Relaxed crystal structures

Co2SnS4 (I-42m), relaxed in r2SCAN:
{"group": "I-42m", "cell": {"a": 5.289, "c": 10.777}, "sites": [["Co", "4d", 0, 0.5, 0.25], ["Sn", "2a", 0, 0, 0], ["S", "8i", 0.2643, 0.2643, 0.1311]]}

Li2Co2SnS5 (C2), relaxed in r2SCAN:
{"group": "I2", "cell": {"a": 8.526, "b": 5.48, "c": 8.708, "beta": 90.67}, "sites": [["Sn", "2a", 0, 0, 0], ["Co", "4c", 0.1967, -0.0064, 0.3994], ["Li", "4c", 0.4054, -0.0214, 0.8082], ["S", "2b", 0.5, 0.7037, 0], ["S", "4c", 0.2074, 0.2536, 0.9058], ["S", "4c", 0.1143, 0.7424, 0.203]]}

Cu2Co2SnS5 (C2), relaxed in r2SCAN:
{"group": "I2", "cell": {"a": 8.413, "b": 5.341, "c": 8.452, "beta": 89.38}, "sites": [["Sn", "2a", 0, 0, 0], ["Co", "4c", 0.1949, 0.0006, 0.4021], ["Cu", "4c", 0.4028, -0.0157, 0.8061], ["S", "2b", 0.5, 0.7377, 0], ["S", "4c", 0.2129, 0.2619, 0.8949], ["S", "4c", 0.1073, 0.7326, 0.2114]]}

Ag2Co2SnS5 (C2), relaxed in r2SCAN:
{"group": "I2", "cell": {"a": 8.622, "b": 5.61, "c": 8.853, "beta": 91.05}, "sites": [["Sn", "2a", 0, 0, 0], ["Co", "4c", 0.1997, -0.0093, 0.3958], ["Ag", "4c", 0.4134, -0.0178, 0.8149], ["S", "2b", 0.5, 0.6745, 0], ["S", "4c", 0.205, 0.2567, 0.9136], ["S", "4c", 0.1213, 0.75, 0.1995]]}

Ag2Co2SnSe5 (C2), relaxed in r2SCAN:
{"group": "I2", "cell": {"a": 9.043, "b": 5.874, "c": 9.311, "beta": 90.95}, "sites": [["Sn", "2a", 0, 0, 0], ["Co", "4c", 0.2, -0.009, 0.3955], ["Ag", "4c", 0.4106, -0.0222, 0.8115], ["Se", "2b", 0.5, 0.6813, 0], ["Se", "4c", 0.2082, 0.2567, 0.9119], ["Se", "4c", 0.1185, 0.7464, 0.202]]}

Co2SnSe3S (Cm), relaxed in r2SCAN:
{"group": "Cm", "cell": {"a": 7.803, "b": 7.746, "c": 6.829, "beta": 125.54}, "sites": [["Sn", "2a", 0, 0, 0], ["Co", "4b", 0.4902, 0.2424, 0.4899], ["S", "2a", 0.3861, 0, 0.262], ["Se", "2a", 0.8519, 0, 0.2513], ["Se", "4b", 0.8651, 0.2718, 0.7374]]}

Na2Co2SnSe5 (C2), relaxed in BEEF-vdW:
{"group": "I2", "cell": {"a": 9.093, "b": 6.174, "c": 9.864, "beta": 94.13}, "sites": [["Sn", "2a", 0, 0, 0], ["Co", "4c", 0.199, -0.0191, 0.3924], ["Na", "4c", 0.4233, -0.0258, 0.8097], ["Se", "2b", 0.5, 0.6383, 0], ["Se", "4c", 0.2076, 0.2491, 0.9233], ["Se", "4c", 0.1356, 0.7538, 0.194]]}

ZnCoSnSe4 (I-42m), relaxed in r2SCAN:
{"group": "I-42m", "cell": {"a": 5.622, "c": 22.343}, "sites": [["Co", "4c", 0, 0.5, 0], ["Zn", "4d", 0, 0.5, 0.25], ["Sn", "4e", 0, 0, 0.1235], ["Se", "8i", 0.2696, 0.2696, 0.0603], ["Se", "8i", 0.2703, 0.2703, 0.8144]]}

Co2SnSe4 (P-42m), relaxed in r2SCAN:
{"group": "P-42m", "cell": {"a": 5.568, "c": 5.566}, "sites": [["Co", "2f", 0.5, 0, 0.5], ["Sn", "1a", 0, 0, 0], ["Se", "4n", 0.2719, 0.2719, 0.2553]]}

Co2SnSe4 (Pmn21), relaxed in r2SCAN:
{"group": "Pmn2_1", "cell": {"a": 7.886, "b": 6.836, "c": 6.506}, "sites": [["Co", "4b", 0.2532, 0.3397, 0], ["Sn", "2a", 0, 0.168, 0.5039], ["Se", "4b", 0.2693, 0.3349, 0.3702], ["Se", "2a", 0, 0.1694, 0.9003], ["Se", "2a", 0, 0.8163, 0.3609]]}
